Relaxed point defects in Cu2HgGeTe2Se2 (C2)

Each is one defect in a periodic cell, named by the atoms that it adds and removes. Nearby atoms may have rearranged, and its site needn't be the most stable one. Unless it was free, the lattice is the bulk crystal's, which may come from another functional.

One Se vacancy (Cu12Ge6Hg6Se11Te12), relaxed in r2SCAN+rVV10:
47
Lattice="-3.7353 8.9492 -5.3172 0 17.8984 0 1.6285 8.9492 -15.9376" pbc="T T T"
Hg -2.096 26.805 -21.235
Hg -2.117 32.857 -21.123
Hg -1.157 19.692 -19.349
Se -1.442 25.291 -19.12
Se -1.44 31.233 -19.106
Cu -0.759 26.874 -17.434
Cu -0.813 14.828 -17.308
Cu -0.598 21.189 -17.179
Te -0.216 13.387 -15.29
Te -0.533 19.528 -15.276
Te -0.594 25.491 -15.261
Cu -2.37 17.874 -14.534
Cu -2.376 23.806 -14.48
Cu -2.187 29.875 -14.502
Ge 0.336 9.191 -13.369
Ge 0.275 15.036 -13.378
Ge 0.274 21.043 -13.272
Se -1.697 16.342 -12.797
Se -1.743 28.244 -12.779
Se -1.727 22.323 -12.727
Te 1.118 7.589 -11.376
Te 1.049 13.55 -11.339
Te 1.122 19.53 -11.311
Hg -0.997 17.811 -10.655
Hg -1.112 11.844 -10.647
Hg -1.039 23.885 -10.603
Te -3.103 19.61 -9.985
Te -3.217 25.5 -9.951
Te -3.214 13.564 -9.932
Se -0.419 10.369 -8.495
Se -0.421 16.316 -8.486
Se -0.309 22.32 -8.523
Ge -2.475 9.165 -7.954
Ge -2.381 14.988 -7.894
Ge -2.311 21.076 -7.947
Cu 0.237 5.965 -6.775
Cu 0.124 12.017 -6.808
Cu 0.168 17.885 -6.782
Te -1.59 7.611 -6.009
Te -1.835 13.39 -5.946
Te -1.573 19.551 -5.948
Cu -1.31 14.899 -3.984
Cu -0.885 8.837 -3.919
Cu -1.216 20.819 -3.733
Se -0.513 13.511 -2.158
Se -0.64 7.362 -2.098
Se -0.572 19.422 -1.913
